Relaxed structures: amorphous Zr67Al17Ba16 oxide

A learned potential made each cell by melting and quenching, and DFT then relaxed it at 0 K.

A cell of the glass, with its volume free (Al6Ba6O63Zr24), relaxed in r2SCAN+rVV10:
99
Lattice="11.009 0 0 0 11.009 0 0 0 11.009" pbc="T T T"
O 3.463 3.694 0.232
O 9.302 8.6 0.221
O 8.426 3.745 0.397
O 0.493 3.99 0.512
O 7.055 10.358 0.677
Al 10.036 3.03 0.775
Zr 9.182 10.474 0.805
Zr 5.035 2.619 0.861
Ba 6.958 7.6 0.917
O 4.303 6.852 0.971
O 2.083 0.982 1.213
Ba 0.061 6.9 1.246
O 0.201 10.124 1.181
O 4.924 0.563 1.5
O 10.182 1.353 1.582
Zr 2.035 3.273 1.602
O 5.815 4.478 1.579
Zr 7.863 4.525 2.242
O 8.675 6.262 2.239
Al 0.683 0.448 2.397
O 3.883 2.645 2.557
O 9.691 3.545 2.565
O 2.281 5.009 2.64
Zr 4.167 5.711 2.576
Zr 6.556 10.963 2.63
O 7.215 2.018 2.842
O 8.573 10.699 2.846
O 1.96 10.284 3.041
O 6.253 9.064 3.097
Zr 3.37 0.761 3.178
O 1.387 2.026 3.251
Zr 9.217 1.747 3.495
O 3.335 7.555 3.648
O 0.517 7.836 3.623
O 5.707 6.435 3.771
Al 1.978 8.785 4.042
O 10.738 0.438 4.095
O 5.299 0.75 4.148
O 7.445 4.236 4.2
Zr 5.048 8.346 4.496
O 4.829 3.972 4.564
Ba 0.07 5.446 4.685
Zr 6.301 2.564 4.754
O 3.713 9.837 4.752
Ba 9.69 8.978 4.949
O 10.026 2.848 5.025
O 2.886 1.335 5.24
Zr 0.799 1.786 5.348
O 7.925 1.32 5.528
O 1.621 3.652 5.564
Zr 6.256 5.534 5.581
O 1.33 9.386 5.655
O 7.896 6.586 6.017
Zr 3.507 3.352 6.065
O 6.108 9.745 6.08
Zr 4.394 0.078 6.277
O 5.065 7.303 6.282
O 5.12 1.966 6.459
O 6.962 3.79 6.503
Zr 8.889 3.086 6.807
O 4.389 5.048 6.803
O 1.979 6.72 6.843
O 9.912 4.811 7.005
O 9.687 10.627 7.204
Zr 7.726 10.993 7.212
O 10.966 2.106 7.258
Al 3.643 6.583 7.393
O 10.604 7.938 7.414
Zr 1.493 8.63 7.402
O 3.061 0.091 7.732
Zr 5.955 8.415 7.92
O 2.956 2.99 8.021
Zr 8.49 5.993 7.975
O 7.938 8.899 7.99
O 3.677 8.363 8.076
O 8.291 1.666 8.234
O 6.504 6.481 8.388
O 5.964 10.755 8.352
Zr 10.557 0.837 8.759
O 8.123 4.127 8.755
Ba 0.994 4.582 8.795
Al 2.954 1.456 8.857
Ba 5.313 4.139 8.996
O 0.538 9.854 9.033
O 3.473 6.064 9.14
Zr 9.685 8.769 9.071
O 9.507 6.749 9.478
O 1.418 1.117 9.658
O 9.141 10.733 9.816
Al 8.16 2.738 9.893
O 5.621 8.644 9.937
O 4.271 1.484 10.017
O 9.915 2.285 10.096
Zr 3.653 7.757 10.27
Zr 5.485 10.843 10.353
O 6.665 1.981 10.584
O 1.746 8.183 10.634
O 3.654 9.925 10.733
Zr 1.714 10.356 10.834

A cell of the glass, with its volume free (Al6Ba6O63Zr24), relaxed in r2SCAN+rVV10:
99
Lattice="11.1087 0 0 0 11.1087 0 0 0 11.1087" pbc="T T T"
Ba 3.264 6.455 0.087
Zr 8.794 10.824 0.218
O 7.18 6.456 0.342
O 9.424 2.842 0.593
O 8.789 8.765 0.718
Al 5.796 0.554 0.769
Zr 6.434 8.348 0.847
O 2.626 9.082 0.771
Zr 1.072 10.768 1.111
Zr 8.362 4.689 1.237
O 5.173 10.048 1.153
O 3.435 4.098 1.343
O 0.796 5.119 1.261
O 7.409 0.533 1.435
O 4.823 1.767 1.49
O 1.107 1.568 1.832
Zr 0.084 7.018 1.833
O 10.089 0.101 1.876
O 4.589 7.575 1.993
O 9.245 6.376 2.21
O 0.553 9.094 2.266
O 6.759 4.11 2.375
Zr 10.217 2.056 2.533
Zr 4.914 3.346 2.638
Zr 2.212 4.637 2.819
Zr 2.961 8.799 2.782
O 2.604 10.83 2.78
O 1.922 6.784 2.911
O 9.243 3.888 2.956
O 6.941 7.916 2.958
O 4.271 5.267 3.435
O 0.623 3.241 3.636
Zr 2.007 1.322 3.789
O 3.241 2.924 3.807
Zr 5.293 6.932 3.829
Ba 6.783 10.723 3.847
O 8.754 1.591 3.999
Zr 8.566 7.224 4.013
O 10.621 7.437 3.968
O 5.957 2.213 4.211
Zr 7.77 3.34 4.233
O 4.459 8.815 4.204
O 8.831 9.262 4.2
Zr 10.822 9.698 4.194
O 0.19 0.573 4.346
O 7.102 5.677 4.579
O 1.696 8.806 4.615
O 1.97 5.096 4.943
Al 0.613 3.965 5.249
Zr 1.049 6.913 5.163
O 3.11 0.868 5.573
O 10.735 5.286 5.803
O 8.656 3.562 6.008
O 5.087 6.783 5.978
Zr 4.878 2.135 6.066
O 8.755 7.015 6.12
O 5.431 4.004 6.184
Al 6.291 5.522 6.181
O 10.615 9.409 6.194
O 0.912 2.685 6.333
Ba 3.491 9.169 6.552
Ba 9.689 1.223 6.711
Al 2.116 1.588 6.924
O 6.182 1.064 7.011
O 1.565 7.206 7.027
Zr 9.286 5.087 7.27
Zr 9.147 8.572 7.322
Ba 3.275 5.094 7.372
O 8.023 10.168 7.434
O 1.226 0.284 7.622
O 3.473 2.459 7.59
O 7.244 5.32 7.648
O 10.508 6.19 8.528
O 4.895 9.897 8.493
Al 0.929 7.251 8.733
Zr 6.569 10.966 8.701
O 9.597 3.63 8.778
O 10.608 8.654 8.834
O 8.051 7.476 8.88
O 2.214 8.642 9.127
Zr 0.953 10.211 9.137
O 1.717 5.732 9.353
O 4.811 5.19 9.47
Zr 6.636 5.666 9.6
O 8.261 1.104 9.672
O 1.013 2.966 9.93
Al 8.654 2.789 10.046
Zr 0.198 4.624 10.128
O 5.222 0.598 10.214
Ba 3.446 2.561 10.33
Zr 9.369 7.455 10.368
Zr 4.038 9.789 10.398
O 7.16 9.876 10.398
O 2.301 11.107 10.425
O 7.329 3.923 10.453
O 5.124 8.026 10.465
O 10.787 10.71 10.606
O 9.49 5.492 10.829
O 0.253 7.431 10.986

A cell of the glass, with its volume free (Al6Ba5O62Zr24), relaxed in r2SCAN+rVV10:
97
Lattice="11.0608 0 0 0 11.0608 0 0 0 11.0608" pbc="T T T"
O 7.86 3.056 0.397
O 1.151 3.838 0.372
O 3.75 3.583 0.477
Zr 7.973 0.988 0.748
Zr 7.968 5.207 0.762
O 7.586 7.451 0.805
Ba 10.234 8.215 0.751
O 3.407 11.033 0.8
O 5.982 5.358 0.999
Al 1.731 0.557 1.366
Zr 3.34 8.683 1.413
O 9.262 10.655 1.469
O 3.367 6.58 1.652
O 1.222 9.988 1.854
O 0.267 1.448 2.03
Zr 4.471 4.674 1.962
O 9.433 6.011 2.005
O 6.41 1.03 2.07
Zr 1.18 3.281 2.286
Zr 4.539 0.557 2.472
O 2.642 1.657 2.562
Al 9.959 0.642 2.699
O 4.575 9.62 2.721
O 8.682 1.781 2.768
O 5.018 2.925 2.89
O 7.791 4.319 2.998
O 2.352 8.244 3.307
O 2.665 4.313 3.36
Al 9.423 4.963 3.387
O 10.78 3.865 3.456
Zr 7.003 2.566 3.555
Ba 7.502 7.769 3.664
O 4.824 5.868 3.767
Zr 0.812 9.51 3.78
Zr 2.79 6.431 3.88
O 10.647 8.013 3.959
O 10.273 10.928 4.226
O 4.538 0.876 4.459
O 7.056 10.103 4.63
Zr 3.796 2.7 4.726
O 9.332 5.673 4.994
O 5.8 3.698 5.104
O 1.987 10.238 5.218
O 1.238 6.242 5.256
O 7.762 1.869 5.457
Zr 8.542 10.808 5.573
O 2.125 2.238 5.722
O 3.587 6.968 5.736
Zr 5.134 5.63 5.791
Zr 10.442 7.088 5.843
O 9.199 8.88 5.911
Ba 4.709 9.704 5.943
Ba 10.607 3.246 6.139
O 6.682 6.807 6.091
O 3.301 4.461 6.44
O 4.68 2.091 6.783
Al 2.194 5.876 6.784
Zr 6.612 2.934 6.895
Zr 1.16 10.584 6.952
O 10.264 0.131 7.129
O 0.473 8.555 7.156
O 8.328 4.029 7.492
O 0.595 5.328 7.531
Zr 2.959 2.578 7.642
O 5.804 4.746 7.56
O 7.839 10.491 7.586
O 9.288 7.081 7.692
Zr 7.539 6.074 7.913
O 1.394 1.279 7.984
Zr 9.488 9.215 8.035
O 2.702 9.896 8.127
O 2.773 6.788 8.221
O 5.301 10.459 8.525
O 6.987 1.945 8.634
Al 6.831 0.199 8.823
O 10.579 2.992 8.86
O 6.404 7.406 8.934
Zr 1.574 8.153 8.979
O 2.343 3.86 9.144
O 0.095 9.982 9.232
Zr 11.006 0.974 9.425
O 3.613 1.578 9.468
Zr 8.588 3.283 9.489
Zr 0.435 4.852 9.598
O 7.357 5.044 9.744
Ba 4.569 5.62 9.784
O 8.71 8.918 9.801
Zr 3.78 10.546 9.792
O 9.144 1.245 10.077
O 0.559 6.821 10.072
Al 2.596 2.738 10.54
O 9.679 4.828 10.468
Zr 6.809 8.594 10.483
O 2.404 8.964 10.595
O 6.895 10.814 10.557
O 1.418 1.289 10.798
O 4.849 8.903 11.014

A cell of the glass, with its volume free (Al6Ba6O63Zr24), relaxed in r2SCAN+rVV10:
99
Lattice="11.1019 0 0 0 11.1019 0 0 0 11.1019" pbc="T T T"
O 0.075 4.186 0.047
O 5.42 2.154 0.061
Zr 6.793 9.316 0.274
Zr 3.473 1.072 0.541
O 4.882 4.648 0.748
O 7.558 7.469 0.671
O 1.619 7.961 0.74
O 9.999 6.519 0.806
O 10.422 0.635 0.946
O 7.475 0.066 0.952
O 2.747 3.124 1.025
Zr 3.572 8.516 0.999
Zr 0.613 2.363 1.077
Zr 9.316 4.523 1.135
O 2.809 10.383 1.225
Zr 6.036 6.292 1.451
O 7.267 4.534 1.66
Zr 5.912 2.885 1.842
O 5.331 9.565 1.797
O 1.25 5.652 2.029
Zr 3.124 4.843 2.117
O 4.666 1.155 2.228
O 4.068 6.761 2.238
O 10.283 3.178 2.312
Ba 0.408 9.832 2.581
O 8.753 9.309 2.658
O 1.331 1.489 2.786
Zr 8.083 0.148 2.956
O 7.262 2.047 3.016
O 9.399 5.513 3.118
Al 4.862 10.766 3.142
O 6.796 6.768 3.24
O 4.762 3.873 3.26
Zr 8.759 7.478 3.461
Zr 0.281 5.474 3.841
O 9.73 0.665 3.866
O 2.267 4.309 3.908
O 10.812 7.498 3.957
O 3.649 9.788 4.051
O 6.438 10.68 4.076
Zr 0.153 1.803 4.401
Ba 7.78 4.022 4.586
O 4.395 1.085 4.736
O 10.579 3.754 4.833
Zr 3.716 3.146 4.911
O 0.818 10.716 4.942
Ba 5.376 7.954 5.065
O 8.266 7.714 5.397
Zr 2.68 11.033 5.359
O 2.141 1.97 5.502
O 0.84 5.808 5.788
Zr 6.134 0.797 5.855
O 7.907 1.579 6.015
O 5.549 3.036 5.979
O 3.56 4.695 6.42
O 10.835 1.87 6.532
O 6.51 5.798 6.516
Ba 10.929 8.252 6.491
O 9.323 5.602 6.811
Al 7.991 6.691 6.823
O 6.279 10.021 6.845
Zr 10.588 4.063 6.876
Al 2.055 5.449 6.99
O 2.738 10.373 7.243
O 9.032 10.133 7.377
Zr 9.265 1.033 7.504
Zr 5.391 4.467 7.469
O 4.95 0.927 7.552
O 4.684 8.124 7.679
O 1.169 4.237 7.899
O 2.219 6.897 7.912
Al 7.539 9.475 8.052
O 9.361 3.146 8.19
Ba 1.912 1.849 8.327
O 8.01 7.73 8.254
Zr 4.507 10.061 8.312
O 6.731 3.51 8.705
O 7.651 0.984 8.997
O 4.108 3.195 9.046
Zr 3.748 7.191 9.126
O 10.384 0.663 9.206
O 4.964 5.576 9.153
Zr 5.737 1.75 9.257
O 6.345 9.719 9.437
Al 8.322 3.696 9.465
O 10.934 7.344 9.61
O 4.182 0.372 9.866
O 3.356 9.011 9.908
O 8.534 5.292 10.126
Ba 0.853 9.857 10.078
Zr 9.018 7.294 10.197
Al 4.07 4.466 10.28
O 8.791 9.429 10.457
O 2.746 5.626 10.586
Zr 8.989 0.666 10.686
O 1.634 1.235 10.773
O 8.641 2.742 10.949
Zr 0.787 6.193 11.097
O 5.142 7.639 11.086

A cell of the glass, with its volume free (Al6Ba6O63Zr24), relaxed in r2SCAN+rVV10:
99
Lattice="11.0474 0 0 0 11.0474 0 0 0 11.0474" pbc="T T T"
Zr 9.204 5.961 0.067
Zr 6.178 8.39 0.135
O 10.068 10.022 0.199
O 0.969 2.315 0.329
Zr 3.638 5.896 0.523
Zr 8.402 0.203 0.626
O 8.05 4.544 0.856
O 1.375 8.641 0.885
O 5.201 4.648 0.986
O 7.543 7.087 1.113
O 9.677 1.509 1.503
Zr 0.881 3.944 1.454
O 7.481 9.604 1.501
O 1.833 5.878 1.712
O 10.122 6.953 1.669
Ba 4.594 1.512 1.792
O 7.145 1.549 1.771
O 4.563 7.137 1.917
O 3.166 10.287 1.959
Zr 6.654 5.499 2.081
Ba 0.778 0.422 2.3
Zr 0.908 7.564 2.584
Zr 8.811 8.403 2.55
O 10.253 4.02 2.745
O 1.949 2.935 2.84
Zr 8.559 2.329 2.954
O 10.605 9.157 3.061
O 7.631 4.179 3.369
O 4.609 3.316 3.522
O 8.304 6.727 3.706
Al 4.16 6.906 3.694
O 2.532 8.055 3.78
O 5.364 11.013 3.824
O 5.713 5.922 3.927
Zr 3.669 9.926 3.927
O 8.941 0.777 4.203
Zr 9.711 5.213 4.234
O 3.028 5.634 4.254
O 7.977 9.144 4.328
O 2.39 0.402 4.436
O 0.061 6.756 4.355
Zr 2.835 3.644 4.487
O 5.021 8.234 4.558
Zr 6.008 3.956 4.802
O 6.981 2.171 4.943
Zr 7.039 10.895 4.935
O 0.913 4.584 5.207
Zr 7.002 7.483 5.291
O 9.576 3.634 5.475
Ba 10.491 10.035 5.744
O 7.311 5.334 5.809
Zr 1.72 6.529 5.758
O 4.442 3.969 6.033
O 3.57 9.959 6.006
Al 2.776 0.592 6.215
O 2.156 2.479 6.155
O 3.528 7.172 6.344
O 6.27 9.432 6.293
Zr 8.373 2.261 6.54
Al 4.637 8.619 6.456
O 7.751 0.416 6.759
Zr 0.346 3.396 6.751
O 8.433 7.391 6.784
O 1.114 8.093 6.886
O 4.185 1.35 7.074
O 10.257 1.781 7.117
O 5.789 7.137 7.234
O 1.556 10.929 7.296
O 2.437 5.22 7.566
Zr 3.696 3.154 7.761
O 7.39 3.439 7.798
Zr 6.968 5.5 7.772
Al 2.027 9.305 7.837
O 10.82 4.875 7.943
O 9.836 9.718 8.154
Zr 3.94 6.607 8.305
O 3.751 8.803 8.27
O 5.093 4.867 8.501
Ba 5.844 10.939 8.515
Zr 8.859 8.171 8.576
O 1.665 2.995 8.751
Ba 10.937 0.724 9.309
Zr 1.179 5.033 9.354
O 8.079 6.055 9.361
O 1.414 9.402 9.542
O 4.159 2.476 9.654
O 7.285 8.87 9.655
O 2.467 6.535 9.856
O 10.287 7.467 9.948
O 7.898 0.929 9.981
Al 2.469 2.401 10.335
Ba 6.642 3.179 10.296
O 4.916 7.046 10.301
O 2.62 0.609 10.642
Al 0.15 8.8 10.639
O 10.836 4.812 10.857
O 2.538 4.162 10.957
Zr 2.979 9.807 11.018
O 4.988 9.972 10.951

A cell of the glass, with its volume free (Al6Ba6O63Zr24), relaxed in r2SCAN+rVV10:
99
Lattice="11.1638 0 0 0 11.1638 0 0 0 11.1638" pbc="T T T"
O 4.878 9.581 0.205
Ba 2.539 2.871 0.33
O 5.403 3.708 0.407
O 9.431 0.684 0.465
Zr 2.962 10.425 0.471
O 7.106 5.693 0.683
O 4.235 6.999 0.676
O 10.137 8.605 0.683
O 6.835 11.02 0.801
Zr 8.709 6.854 0.853
O 1.81 8.69 1.015
O 10.439 5.516 1.132
O 11.06 2.699 1.257
O 7.795 8.662 1.45
Zr 5.163 5.34 1.574
Al 3.144 7.838 1.8
O 2.358 0.479 1.926
Ba 7.309 2.102 2.055
O 3.436 4.407 2.108
Zr 6.017 9.363 2.063
Al 10.497 4.077 2.232
O 3.865 9.36 2.536
Ba 10.849 0.446 2.632
O 8.765 6.347 2.806
O 5.786 7.299 2.816
O 2.654 6.845 3.12
O 6.094 4.527 3.25
O 9.318 3.336 3.321
Ba 11.113 7.448 3.277
O 0.528 4.665 3.356
O 6.478 10.373 3.706
Zr 2.377 4.939 3.759
O 5.48 1.64 3.864
Zr 2.738 10.806 3.855
Zr 7.123 6.404 3.992
O 8.682 0.82 4.307
O 1.596 9.361 4.473
O 10.237 9.675 4.502
O 1.535 1.061 4.611
O 7.747 8.09 4.759
Zr 5.429 3.337 4.89
O 3.413 3.552 4.943
Zr 8.304 9.963 4.98
Al 5.67 0.255 5.104
Zr 9.073 2.556 5.168
Ba 4.022 7.905 5.299
O 4.08 10.653 5.282
O 7.394 3.512 5.632
O 2.312 5.752 5.62
O 5.868 5.971 5.557
O 10.582 7.317 6.017
Al 0.98 1.484 6.174
O 10.833 2.631 6.15
Zr 0.232 9.122 6.201
O 5.545 1.587 6.334
O 6.691 10.374 6.265
Zr 3.045 4.351 6.866
O 2.119 8.56 6.933
O 0.354 0.013 7.025
O 9.137 9.713 6.982
O 8.529 1.569 7.116
O 5.073 3.931 7.065
O 1.931 2.475 7.337
O 9.933 4.815 7.538
Zr 6.799 2.539 7.559
Zr 5.998 5.921 7.605
O 7.821 7.213 7.585
O 3.82 6.089 7.731
Zr 9.716 6.748 7.803
O 5.483 7.967 7.881
Zr 7.106 9.258 7.965
Ba 3.069 10.825 7.972
Zr 0.098 3.521 8.141
O 1.509 4.993 8.142
Zr 9.685 0.205 8.235
O 7.299 4.406 8.326
Zr 2.105 7.064 8.349
O 0.131 8.065 8.39
O 5.378 10.266 8.768
O 10.46 1.809 9.233
O 7.834 11.006 9.236
O 6.299 2.199 9.503
O 3.134 8.346 9.513
O 5.711 5.982 9.699
O 10.087 9.953 9.657
O 9.543 6.418 10.011
Zr 5.094 7.935 9.985
O 7.164 8.63 10.039
Zr 5.832 0.314 10.22
O 0.1 3.918 10.163
Zr 6.928 4.228 10.329
O 1.131 6.697 10.295
O 1.508 10.487 10.277
Zr 0.463 8.747 10.445
O 3.892 0.807 10.567
Al 10.993 5.57 10.627
Al 10.053 2.35 10.947
O 8.55 3.307 11.052
Zr 8.597 10.042 11.091
